Relaxed structures: P63/mmc Nb4AlC3(0001) on R-3c AlF3(0001)

9 cells of Nb4AlC3(0001) on 4 of AlF3(0001), with [1-210] along [1-210]; the film is strained by +2.0% and +2.0% in the plane and −1.5% along its normal. The learned potential PET-MAD placed the film on the substrate, for up to three pairs of terminations. DFT then relaxed up to 6 Å on each side of the interface, with the rest of the substrate held and the rest of the film rigid, and the same atoms of each slab alone.

The interface (45 Al, 27 C, 108 F and 36 Nb atoms), relaxed in r2SCAN+rVV10:
216
Lattice="-9.5902 0 0 4.7951 -8.3054 0 0 0 44.8" pbc="T T F"
F -2.363 -6.903 7.192
F -4.76 -2.751 7.192
F 2.723 -6.011 7.401
F 0.325 -1.858 7.401
F 1.335 -8.228 7.79
F -1.063 -4.075 7.79
Al 2.224 -7.052 8.577
Al -0.174 -2.899 8.577
Al -2.379 -6.89 8.802
Al -4.777 -2.737 8.802
F -3.902 -6.656 9.605
F -4.333 -4.217 9.593
F -6.3 -2.504 9.605
F -6.731 -0.065 9.593
F 2.954 -8.279 9.718
F 0.884 -6.622 9.688
F 0.557 -4.127 9.718
F -1.514 -2.469 9.688
F 3.282 -5.855 9.777
F -1.46 -5.789 9.751
F 0.885 -1.702 9.777
F -3.857 -1.637 9.751
Al -4.873 -5.567 10.731
Al -7.271 -1.414 10.731
Al 0.04 -5.494 10.756
Al -2.357 -1.341 10.756
F -3.378 -5.261 11.742
F -5.776 -1.108 11.742
F -5.273 -6.929 11.809
F -0.502 -6.91 11.772
F 1.463 -5.271 11.809
F -5.736 -4.387 11.777
F -0.949 -4.408 11.795
F -7.67 -2.777 11.809
F -2.899 -2.757 11.772
F -0.934 -1.119 11.809
F -3.347 -0.256 11.795
F -8.133 -0.234 11.777
Al -0.01 -8.302 12.82
Al -7.184 -4.154 12.843
Al -2.408 -4.149 12.82
Al -9.582 -0.001 12.843
F -1.441 -8.033 13.874
F 3.354 -8.033 13.874
F -3.839 -7.194 13.874
F 0.956 -7.194 13.874
F -1.913 -5.537 13.874
F 2.882 -5.537 13.874
F -3.839 -3.88 13.874
F 0.956 -3.88 13.874
F -6.236 -3.041 13.874
F -1.441 -3.041 13.874
F -4.311 -1.384 13.874
F 0.484 -1.384 13.874
Al -2.398 -6.921 14.914
Al 2.398 -6.921 14.914
Al -4.795 -2.768 14.914
Al 0 -2.768 14.914
F -0.957 -6.649 15.954
F 3.839 -6.649 15.954
F -3.354 -5.809 15.954
F 1.441 -5.809 15.954
F -5.28 -4.153 15.954
F -0.485 -4.153 15.954
F -3.354 -2.496 15.954
F 1.441 -2.496 15.954
F -5.752 -1.657 15.954
F -0.957 -1.657 15.954
F -7.677 0 15.954
F -2.882 0 15.954
Al -4.795 -5.537 16.994
Al 0 -5.537 16.994
Al -7.193 -1.384 16.994
Al -2.398 -1.384 16.994
F -4.311 -6.921 18.034
F 0.484 -6.921 18.034
F -6.236 -5.264 18.034
F -1.441 -5.264 18.034
F -3.839 -4.425 18.034
F 0.957 -4.425 18.034
F -6.708 -2.768 18.034
F -1.913 -2.768 18.034
F -8.634 -1.112 18.034
F -3.839 -1.112 18.034
F -6.236 -0.273 18.034
F -1.441 -0.273 18.034
Al -2.398 -4.153 19.074
Al 2.398 -4.153 19.074
Al -4.795 0 19.074
Al 0 0 19.074
F -3.354 -8.033 20.114
F 1.441 -8.033 20.114
F -0.957 -7.194 20.114
F 3.839 -7.194 20.114
F -2.882 -5.537 20.114
F 1.913 -5.537 20.114
F -5.752 -3.88 20.114
F -0.957 -3.88 20.114
F -3.354 -3.041 20.114
F 1.441 -3.041 20.114
F -5.28 -1.384 20.114
F -0.485 -1.384 20.114
Al 2.391 -6.926 21.149
Al -2.406 -6.926 21.155
Al -4.793 -2.767 21.155
Al 0.015 -2.764 21.167
F -1.911 -8.303 22.207
F -3.867 -6.664 22.177
F 0.944 -6.639 22.186
F -1.464 -5.79 22.169
F 3.315 -5.817 22.22
F -4.352 -4.161 22.196
F 0.481 -4.158 22.217
F -6.237 -2.504 22.188
F -1.42 -2.497 22.213
F -8.612 -1.66 22.233
F -3.809 -1.654 22.178
F -1.853 -0.007 22.154
Al -4.836 -5.563 23.226
Al -0.04 -5.547 23.237
Al -2.368 -1.358 23.222
Al -7.134 -1.389 23.273
F -3.297 -0.095 24.127
F -0.586 -6.986 24.185
F -3.407 -5.242 24.215
F -5.576 -1.168 24.208
F -5.22 -6.968 24.295
F -5.773 -4.484 24.342
F -1.036 -4.501 24.307
F -7.609 -2.767 24.329
F -2.884 -2.715 24.287
F 1.364 -5.263 24.354
F -0.965 -1.112 24.35
F -8.063 -0.28 24.36
Al 0.119 -8.244 25.252
Al -2.519 -4.176 25.294
Al 2.392 -4.199 25.404
Al -9.555 -0.028 25.39
F 0.467 -6.786 26.319
F -2.352 -5.691 26.337
F -3.963 -3.677 26.296
F -1.413 -3.279 26.366
F -3.499 -0.831 26.355
F -6.016 -0.325 26.37
Al 3.596 -6.256 27.844
Al -7.487 -3.549 27.906
Al -9.239 -0.552 27.91
Al 0.509 -6.28 28.071
Al -2.707 -6.138 28.092
Al -4.395 -3.537 28.083
Al -1.141 -3.365 28.137
Al -6.105 -0.706 28.125
Al -2.83 -0.654 28.073
Nb -4.37 -7.13 30.139
Nb -1.172 -7.143 30.143
Nb 0.44 -4.375 30.108
Nb -7.605 -1.623 30.131
Nb -4.388 -1.609 30.135
Nb -1.169 -1.565 30.125
Nb 2.035 -7.136 30.153
Nb -5.985 -4.392 30.151
Nb -2.768 -4.357 30.156
C -2.777 -8.069 31.319
C 0.426 -8.066 31.326
C 3.628 -8.051 31.34
C -4.373 -5.293 31.331
C -1.164 -5.289 31.325
C 2.019 -5.296 31.34
C -5.987 -2.53 31.317
C -2.77 -2.51 31.327
C 0.405 -2.533 31.324
Nb -5.962 -6.215 32.615
Nb -2.772 -6.217 32.608
Nb 0.423 -6.214 32.602
Nb -7.572 -3.449 32.602
Nb -4.379 -3.446 32.606
Nb -1.174 -3.444 32.601
Nb -9.161 -0.676 32.604
Nb -5.976 -0.682 32.596
Nb -2.776 -0.68 32.607
C -4.373 -7.138 33.923
C -1.176 -7.138 33.923
C 2.02 -7.138 33.923
C -5.971 -4.37 33.923
C -2.775 -4.37 33.923
C 0.422 -4.37 33.923
C -7.57 -1.601 33.923
C -4.373 -1.601 33.923
C -1.176 -1.601 33.923
Nb -2.778 -8.06 35.204
Nb 0.419 -8.06 35.204
Nb 3.616 -8.06 35.204
Nb -4.376 -5.292 35.204
Nb -1.179 -5.292 35.204
Nb 2.018 -5.292 35.204
Nb -5.974 -2.523 35.204
Nb -2.778 -2.523 35.204
Nb 0.419 -2.523 35.204
C -5.973 -6.217 36.548
C -2.776 -6.217 36.548
C 0.421 -6.217 36.548
C -7.571 -3.448 36.548
C -4.374 -3.448 36.548
C -1.177 -3.448 36.548
C -9.169 -0.68 36.548
C -5.973 -0.68 36.548
C -2.776 -0.68 36.548
Nb -4.375 -7.141 37.634
Nb -1.178 -7.141 37.634
Nb 2.019 -7.141 37.634
Nb -5.973 -4.372 37.634
Nb -2.777 -4.372 37.634
Nb 0.42 -4.372 37.634
Nb -7.572 -1.604 37.634
Nb -4.375 -1.604 37.634
Nb -1.178 -1.604 37.634

The strained slab of P63/mmc Nb4AlC3(0001) alone (9 Al, 27 C and 36 Nb atoms), relaxed in r2SCAN+rVV10:
72
Lattice="-9.5902 0 0 4.7951 -8.3054 0 0 0 23.04" pbc="T T F"
Al -5.516 -6.21 6.671
Al -2.319 -6.21 6.671
Al 0.877 -6.21 6.671
Al -7.114 -3.442 6.671
Al -3.918 -3.442 6.671
Al -0.721 -3.442 6.671
Al -8.713 -0.673 6.671
Al -5.516 -0.673 6.671
Al -2.319 -0.673 6.671
Nb -3.925 -7.129 8.855
Nb -0.729 -7.129 8.855
Nb 2.468 -7.129 8.855
Nb -5.524 -4.36 8.855
Nb -2.327 -4.36 8.855
Nb 0.87 -4.36 8.855
Nb -7.122 -1.592 8.855
Nb -3.925 -1.592 8.855
Nb -0.729 -1.592 8.855
C -2.322 -8.054 10.04
C 0.875 -8.054 10.04
C 4.071 -8.054 10.04
C -3.921 -5.286 10.04
C -0.724 -5.286 10.04
C 2.473 -5.286 10.04
C -5.519 -2.517 10.04
C -2.322 -2.517 10.04
C 0.875 -2.517 10.04
Nb -5.514 -6.211 11.321
Nb -2.317 -6.211 11.321
Nb 0.879 -6.211 11.321
Nb -7.112 -3.443 11.321
Nb -3.916 -3.443 11.321
Nb -0.719 -3.443 11.321
Nb -8.711 -0.674 11.321
Nb -5.514 -0.674 11.321
Nb -2.317 -0.674 11.321
C -3.917 -7.133 12.638
C -0.72 -7.133 12.638
C 2.476 -7.133 12.638
C -5.515 -4.365 12.638
C -2.319 -4.365 12.638
C 0.878 -4.365 12.638
C -7.114 -1.596 12.638
C -3.917 -1.596 12.638
C -0.72 -1.596 12.638
Nb -2.322 -8.055 13.919
Nb 0.875 -8.055 13.919
Nb 4.072 -8.055 13.919
Nb -3.92 -5.287 13.919
Nb -0.723 -5.287 13.919
Nb 2.474 -5.287 13.919
Nb -5.518 -2.518 13.919
Nb -2.322 -2.518 13.919
Nb 0.875 -2.518 13.919
C -5.517 -6.212 15.263
C -2.32 -6.212 15.263
C 0.877 -6.212 15.263
C -7.115 -3.443 15.263
C -3.918 -3.443 15.263
C -0.721 -3.443 15.263
C -8.713 -0.675 15.263
C -5.517 -0.675 15.263
C -2.32 -0.675 15.263
Nb -3.919 -7.136 16.349
Nb -0.722 -7.136 16.349
Nb 2.474 -7.136 16.349
Nb -5.517 -4.367 16.349
Nb -2.321 -4.367 16.349
Nb 0.876 -4.367 16.349
Nb -7.116 -1.599 16.349
Nb -3.919 -1.599 16.349
Nb -0.722 -1.599 16.349

The interface (45 Al, 27 C, 108 F and 36 Nb atoms), relaxed in r2SCAN+rVV10:
216
Lattice="-9.5902 0 0 4.7951 -8.3054 0 0 0 44.8" pbc="T T F"
F -2.363 -6.903 7.034
F -4.76 -2.751 7.034
F 2.723 -6.011 7.243
F 0.325 -1.858 7.243
F 1.335 -8.228 7.632
F -1.063 -4.075 7.632
Al 2.224 -7.052 8.419
Al -0.174 -2.899 8.419
Al -2.379 -6.89 8.645
Al -4.777 -2.737 8.645
F -3.902 -6.656 9.447
F -4.333 -4.217 9.435
F -6.3 -2.504 9.447
F -6.731 -0.065 9.435
F 0.884 -6.622 9.531
F -1.514 -2.469 9.531
F 2.954 -8.279 9.56
F 3.282 -5.855 9.619
F -1.46 -5.789 9.593
F 0.557 -4.127 9.56
F 0.885 -1.702 9.619
F -3.857 -1.637 9.593
Al -4.873 -5.567 10.573
Al 0.04 -5.494 10.598
Al -7.271 -1.414 10.573
Al -2.357 -1.341 10.598
F -0.502 -6.91 11.615
F -3.378 -5.261 11.585
F -5.736 -4.387 11.619
F -0.949 -4.408 11.637
F -2.899 -2.757 11.615
F -5.776 -1.108 11.585
F -3.347 -0.256 11.637
F -8.133 -0.234 11.619
F -5.273 -6.929 11.652
F 1.463 -5.271 11.651
F -7.67 -2.777 11.652
F -0.934 -1.119 11.651
Al -0.01 -8.302 12.662
Al -7.184 -4.154 12.685
Al -2.408 -4.149 12.662
Al -9.582 -0.001 12.685
F -1.441 -8.033 13.716
F 3.354 -8.033 13.716
F -3.839 -7.194 13.716
F 0.956 -7.194 13.716
F -1.913 -5.537 13.716
F 2.882 -5.537 13.716
F -3.839 -3.88 13.716
F 0.956 -3.88 13.716
F -6.236 -3.041 13.716
F -1.441 -3.041 13.716
F -4.311 -1.384 13.716
F 0.484 -1.384 13.716
Al -2.398 -6.921 14.756
Al 2.398 -6.921 14.756
Al -4.795 -2.768 14.756
Al 0 -2.768 14.756
F -0.957 -6.649 15.796
F 3.839 -6.649 15.796
F -3.354 -5.809 15.796
F 1.441 -5.809 15.796
F -5.28 -4.153 15.796
F -0.485 -4.153 15.796
F -3.354 -2.496 15.796
F 1.441 -2.496 15.796
F -5.752 -1.657 15.796
F -0.957 -1.657 15.796
F -7.677 0 15.796
F -2.882 0 15.796
Al -4.795 -5.537 16.836
Al 0 -5.537 16.836
Al -7.193 -1.384 16.836
Al -2.398 -1.384 16.836
F -4.311 -6.921 17.876
F 0.484 -6.921 17.876
F -6.236 -5.264 17.876
F -1.441 -5.264 17.876
F -3.839 -4.425 17.876
F 0.957 -4.425 17.876
F -6.708 -2.768 17.876
F -1.913 -2.768 17.876
F -8.634 -1.112 17.876
F -3.839 -1.112 17.876
F -6.236 -0.273 17.876
F -1.441 -0.273 17.876
Al -2.398 -4.153 18.916
Al 2.398 -4.153 18.916
Al -4.795 0 18.916
Al 0 0 18.916
F -3.354 -8.033 19.956
F 1.441 -8.033 19.956
F -0.957 -7.194 19.956
F 3.839 -7.194 19.956
F -2.882 -5.537 19.956
F 1.913 -5.537 19.956
F -5.752 -3.88 19.956
F -0.957 -3.88 19.956
F -3.354 -3.041 19.956
F 1.441 -3.041 19.956
F -5.28 -1.384 19.956
F -0.485 -1.384 19.956
Al -2.41 -6.919 21.022
Al 2.421 -6.921 20.98
Al -4.828 -2.752 21.015
Al 0.012 -2.786 20.985
F 0.97 -6.696 21.977
F -1.411 -5.782 21.99
F 0.577 -4.186 21.981
F -1.433 -2.539 22.029
F -3.806 -1.633 21.976
F -1.8 -0.017 21.968
F -2.015 -8.3 22.119
F -3.844 -6.581 22.076
F 3.34 -5.804 22.064
F -4.374 -4.119 22.082
F -6.272 -2.426 22.102
F 0.9 -1.686 22.098
Al 0.072 -5.563 23.011
Al -2.34 -1.362 22.996
Al -4.842 -5.499 23.146
Al -7.332 -1.384 23.208
F -3.343 -0.167 23.864
F -0.513 -6.976 23.954
F -0.879 -4.357 23.96
F -2.943 -2.714 24.04
F 1.513 -5.398 24.089
F -5.267 -6.878 24.21
F -3.395 -5.128 24.167
F -5.873 -1.116 24.24
F -1.039 -1.097 24.215
F -5.802 -4.436 24.257
F -7.729 -2.809 24.305
F -8.265 -0.334 24.306
Al -4.685 -0.065 24.924
Al -2.247 -4.034 24.973
Al 4.495 -8.205 25.421
Al 2.291 -4.253 25.361
F 2.7 -7.813 25.911
F 0.598 -4.385 26.02
F -4.107 -1.347 25.982
F -2.001 -5.314 26.106
F -1.646 -2.845 26.135
F -0.085 -7.26 26.204
Nb 2.497 -7.534 28.042
Nb -5.605 -4.768 28.048
Nb -3.997 -7.634 28.109
Nb -2.399 -4.822 28.141
Nb 0.869 -4.748 28.109
Nb -7.16 -2.015 28.095
Nb -4.008 -2.014 28.064
Nb -0.739 -2.01 28.061
Nb -0.767 -7.569 28.185
C -3.969 -5.728 29.19
C -0.749 -5.705 29.197
C 2.433 -5.714 29.217
C -5.56 -2.941 29.203
C -2.389 -2.946 29.169
C 0.828 -2.934 29.201
C -7.153 -0.184 29.246
C -3.924 -0.166 29.173
C -0.784 -0.189 29.216
Nb -5.556 -6.626 30.493
Nb -2.364 -6.633 30.523
Nb 0.833 -6.636 30.512
Nb -7.161 -3.855 30.503
Nb -3.982 -3.873 30.508
Nb -0.774 -3.872 30.506
Nb -8.756 -1.103 30.521
Nb -5.554 -1.107 30.509
Nb -2.373 -1.099 30.485
C -3.967 -7.564 31.835
C 2.434 -7.561 31.83
C -5.566 -4.792 31.833
C -2.369 -4.786 31.842
C 0.832 -4.788 31.834
C -7.158 -2.023 31.836
C -3.962 -2.029 31.841
C -0.772 -2.022 31.834
C -0.763 -7.561 31.852
Nb -3.96 -5.717 33.142
Nb -0.763 -5.717 33.142
Nb 2.434 -5.717 33.142
Nb -5.558 -2.949 33.142
Nb -2.361 -2.949 33.142
Nb 0.835 -2.949 33.142
Nb -7.157 -0.18 33.142
Nb -3.96 -0.18 33.142
Nb -0.763 -0.18 33.142
C -5.56 -6.64 34.429
C -2.363 -6.64 34.429
C 0.834 -6.64 34.429
C -7.158 -3.872 34.429
C -3.962 -3.872 34.429
C -0.765 -3.872 34.429
C -8.757 -1.103 34.429
C -5.56 -1.103 34.429
C -2.363 -1.103 34.429
Nb -3.961 -7.562 35.578
Nb -0.764 -7.562 35.578
Nb 2.432 -7.562 35.578
Nb -5.56 -4.793 35.578
Nb -2.363 -4.793 35.578
Nb 0.834 -4.793 35.578
Nb -7.158 -2.025 35.578
Nb -3.961 -2.025 35.578
Nb -0.764 -2.025 35.578
Al -3.956 -5.711 37.758
Al -0.759 -5.711 37.758
Al 2.438 -5.711 37.758
Al -5.554 -2.943 37.758
Al -2.357 -2.943 37.758
Al 0.839 -2.943 37.758
Al -7.152 -0.174 37.758
Al -3.956 -0.174 37.758
Al -0.759 -0.174 37.758

The strained slab of P63/mmc Nb4AlC3(0001) alone (9 Al, 27 C and 36 Nb atoms), relaxed in r2SCAN+rVV10:
72
Lattice="-9.5902 0 0 4.7951 -8.3054 0 0 0 23.04" pbc="T T F"
Nb -3.953 -7.553 6.685
Nb -0.756 -7.553 6.685
Nb 2.441 -7.553 6.685
Nb -5.551 -4.785 6.685
Nb -2.354 -4.785 6.685
Nb 0.843 -4.785 6.685
Nb -7.149 -2.017 6.685
Nb -3.953 -2.017 6.685
Nb -0.756 -2.017 6.685
C -3.957 -5.705 7.784
C -0.76 -5.705 7.784
C 2.437 -5.705 7.784
C -5.555 -2.937 7.784
C -2.359 -2.937 7.784
C 0.838 -2.937 7.784
C -7.154 -0.168 7.784
C -3.957 -0.168 7.784
C -0.76 -0.168 7.784
Nb -5.563 -6.624 9.095
Nb -2.366 -6.624 9.095
Nb 0.831 -6.624 9.095
Nb -7.161 -3.855 9.095
Nb -3.964 -3.855 9.095
Nb -0.768 -3.855 9.095
Nb -8.76 -1.087 9.095
Nb -5.563 -1.087 9.095
Nb -2.366 -1.087 9.095
C -3.959 -7.55 10.427
C -0.763 -7.55 10.427
C 2.434 -7.55 10.427
C -5.558 -4.781 10.427
C -2.361 -4.781 10.427
C 0.836 -4.781 10.427
C -7.156 -2.013 10.427
C -3.959 -2.013 10.427
C -0.763 -2.013 10.427
Nb -3.957 -5.705 11.73
Nb -0.761 -5.705 11.73
Nb 2.436 -5.705 11.73
Nb -5.556 -2.936 11.73
Nb -2.359 -2.936 11.73
Nb 0.838 -2.936 11.73
Nb -7.154 -0.168 11.73
Nb -3.958 -0.168 11.73
Nb -0.761 -0.168 11.73
C -5.558 -6.628 13.018
C -2.361 -6.628 13.018
C 0.836 -6.628 13.018
C -7.156 -3.859 13.018
C -3.959 -3.859 13.018
C -0.763 -3.859 13.018
C -8.755 -1.091 13.018
C -5.558 -1.091 13.018
C -2.361 -1.091 13.018
Nb -3.959 -7.549 14.166
Nb -0.762 -7.549 14.166
Nb 2.435 -7.549 14.166
Nb -5.557 -4.781 14.166
Nb -2.361 -4.781 14.166
Nb 0.836 -4.781 14.166
Nb -7.156 -2.012 14.166
Nb -3.959 -2.012 14.166
Nb -0.762 -2.012 14.166
Al -3.953 -5.699 16.347
Al -0.757 -5.699 16.347
Al 2.44 -5.699 16.347
Al -5.552 -2.93 16.347
Al -2.355 -2.93 16.347
Al 0.842 -2.93 16.347
Al -7.15 -0.162 16.347
Al -3.953 -0.162 16.347
Al -0.757 -0.162 16.347

The interface (45 Al, 27 C, 108 F and 36 Nb atoms), relaxed in r2SCAN+rVV10:
216
Lattice="-9.5902 0 0 4.7951 -8.3054 0 0 0 44.8" pbc="T T F"
F 2.425 -6.735 6.593
F 0.027 -2.582 6.593
Al 2.452 -6.866 8.218
Al 0.054 -2.714 8.218
F -4.001 -6.348 8.87
F -1.356 -5.573 8.941
F -6.399 -2.195 8.87
F -3.754 -1.421 8.941
F 3.098 -8.258 8.978
F 0.938 -6.662 8.986
F -6.295 -5.58 9.019
F 0.7 -4.105 8.978
F -1.46 -2.51 8.986
F -8.692 -1.428 9.019
Al -0.079 -5.516 10.016
Al -2.476 -1.363 10.016
Al -4.809 -5.612 10.12
Al -7.207 -1.459 10.12
F -5.726 -4.38 11.05
F -8.123 -0.228 11.05
F -5.352 -6.941 11.127
F -0.512 -6.894 11.091
F 1.435 -5.284 11.065
F -3.366 -5.192 11.053
F -0.906 -4.34 11.131
F -7.749 -2.789 11.127
F -2.909 -2.741 11.091
F -0.963 -1.131 11.065
F -5.763 -1.04 11.053
F -3.304 -0.188 11.131
Al 0.009 -8.269 12.122
Al 2.387 -4.186 12.131
Al -2.388 -4.117 12.122
Al -0.01 -0.033 12.131
F 2.913 -5.56 13.149
F 0.515 -1.407 13.149
F 3.354 -8.067 13.194
F -1.442 -8.03 13.175
F -3.843 -7.209 13.159
F 0.946 -7.163 13.191
F -1.931 -5.532 13.156
F -3.839 -3.878 13.175
F 0.956 -3.914 13.194
F -6.241 -3.057 13.159
F -1.452 -3.01 13.191
F -4.329 -1.379 13.156
Al -2.398 -6.921 14.218
Al 2.398 -6.921 14.218
Al -4.795 -2.768 14.218
Al 0 -2.768 14.218
F -0.957 -6.649 15.258
F 3.839 -6.649 15.258
F -3.354 -5.809 15.258
F 1.441 -5.809 15.258
F -5.28 -4.153 15.258
F -0.485 -4.153 15.258
F -3.354 -2.496 15.258
F 1.441 -2.496 15.258
F -5.752 -1.657 15.258
F -0.957 -1.657 15.258
F -7.677 0 15.258
F -2.882 0 15.258
Al -4.795 -5.537 16.298
Al 0 -5.537 16.298
Al -7.193 -1.384 16.298
Al -2.398 -1.384 16.298
F -4.311 -6.921 17.338
F 0.484 -6.921 17.338
F -6.236 -5.264 17.338
F -1.441 -5.264 17.338
F -3.839 -4.425 17.338
F 0.957 -4.425 17.338
F -6.708 -2.768 17.338
F -1.913 -2.768 17.338
F -8.634 -1.112 17.338
F -3.839 -1.112 17.338
F -6.236 -0.273 17.338
F -1.441 -0.273 17.338
Al -2.398 -4.153 18.378
Al 2.398 -4.153 18.378
Al -4.795 0 18.378
Al 0 0 18.378
F -3.354 -8.033 19.418
F 1.441 -8.033 19.418
F -0.957 -7.194 19.418
F 3.839 -7.194 19.418
F -2.882 -5.537 19.418
F 1.913 -5.537 19.418
F -5.752 -3.88 19.418
F -0.957 -3.88 19.418
F -3.354 -3.041 19.418
F 1.441 -3.041 19.418
F -5.28 -1.384 19.418
F -0.485 -1.384 19.418
Al -2.398 -6.921 20.458
Al 2.398 -6.921 20.458
Al -4.795 -2.768 20.458
Al 0 -2.768 20.458
F -1.876 -8.297 21.498
F 2.836 -8.301 21.517
F -3.827 -6.661 21.503
F 0.93 -6.676 21.49
F -1.445 -5.81 21.515
F 3.355 -5.82 21.508
F -4.276 -4.167 21.477
F 0.468 -4.141 21.52
F -6.23 -2.491 21.487
F -1.468 -2.526 21.5
F -3.851 -1.655 21.512
F -8.641 -1.631 21.475
Al -4.779 -5.541 22.537
Al 0.017 -5.546 22.539
Al -7.194 -1.378 22.528
Al -2.406 -1.402 22.547
F 1.506 -5.294 23.504
F -5.691 -4.377 23.546
F -7.689 -2.797 23.489
F -0.927 -1.12 23.481
F -8.094 -0.189 23.531
F -5.242 -6.901 23.605
F -0.602 -6.923 23.58
F -3.331 -5.291 23.601
F -2.954 -2.809 23.611
F -5.781 -1.098 23.634
F -0.979 -4.535 23.669
F -3.432 -0.398 23.664
Al -0.068 -8.233 24.617
Al -7.127 -4.114 24.599
Al -2.425 -4.147 24.623
Al -9.528 -0.016 24.617
F 1.014 -7.077 25.449
F 0.621 -1.559 25.352
F 3.25 -8.233 25.454
F 0.888 -4.126 25.518
F -1.421 -2.996 25.542
F 3.075 -5.551 25.561
F -6.447 -3.021 25.719
F -4.046 -7.449 25.95
F -3.106 -4.708 26.077
F -5.612 -0.308 26.095
Al 2.507 -6.96 26.441
Al 0.126 -2.821 26.453
F -1.21 -6.201 27.223
F -3.048 -1.632 27.3
Nb -4.486 -8.064 28.593
Nb -1.267 -8.033 28.582
Nb -2.842 -5.296 28.585
Nb 0.286 -5.306 28.63
Nb -6.121 -5.307 28.687
Nb -7.691 -2.559 28.695
Nb -4.48 -2.53 28.71
Nb -1.285 -2.507 28.738
Nb 1.931 -8.075 28.764
C -4.457 -6.218 29.71
C -7.67 -0.663 29.718
C -1.298 -6.231 29.822
C 1.905 -6.193 29.816
C -6.076 -3.469 29.802
C -2.919 -3.492 29.764
C 0.327 -3.464 29.81
C -4.544 -0.699 29.77
C -1.228 -0.658 29.787
Nb -2.898 -7.149 31.04
Nb 0.317 -7.152 31.066
Nb 3.535 -7.152 31.073
Nb -4.494 -4.389 31.066
Nb -1.299 -4.364 31.066
Nb 1.912 -4.374 31.089
Nb -6.097 -1.614 31.068
Nb -2.889 -1.618 31.103
Nb 0.316 -1.583 31.07
C -4.475 -8.067 32.408
C -1.295 -8.067 32.398
C 1.914 -8.069 32.402
C -6.079 -5.306 32.411
C -2.886 -5.309 32.402
C 0.304 -5.302 32.4
C -7.681 -2.532 32.414
C -4.485 -2.535 32.403
C -1.286 -2.529 32.403
Nb -4.477 -6.228 33.714
Nb -1.28 -6.228 33.714
Nb 1.917 -6.228 33.714
Nb -6.075 -3.459 33.714
Nb -2.878 -3.459 33.714
Nb 0.318 -3.459 33.714
Nb -7.673 -0.691 33.714
Nb -4.477 -0.691 33.714
Nb -1.28 -0.691 33.714
C -2.88 -7.151 35.001
C 0.317 -7.151 35.001
C 3.513 -7.151 35.001
C -4.479 -4.383 35.001
C -1.282 -4.383 35.001
C 1.915 -4.383 35.001
C -6.077 -1.614 35.001
C -2.88 -1.614 35.001
C 0.317 -1.614 35.001
Nb -4.478 -8.072 36.15
Nb -1.281 -8.072 36.15
Nb 1.915 -8.072 36.15
Nb -6.076 -5.304 36.15
Nb -2.88 -5.304 36.15
Nb 0.317 -5.304 36.15
Nb -7.675 -2.535 36.15
Nb -4.478 -2.535 36.15
Nb -1.281 -2.535 36.15
Al -4.473 -6.222 38.331
Al -1.276 -6.222 38.331
Al 1.921 -6.222 38.331
Al -6.071 -3.453 38.331
Al -2.874 -3.453 38.331
Al 0.322 -3.453 38.331
Al -7.669 -0.685 38.331
Al -4.473 -0.685 38.331
Al -1.276 -0.685 38.331
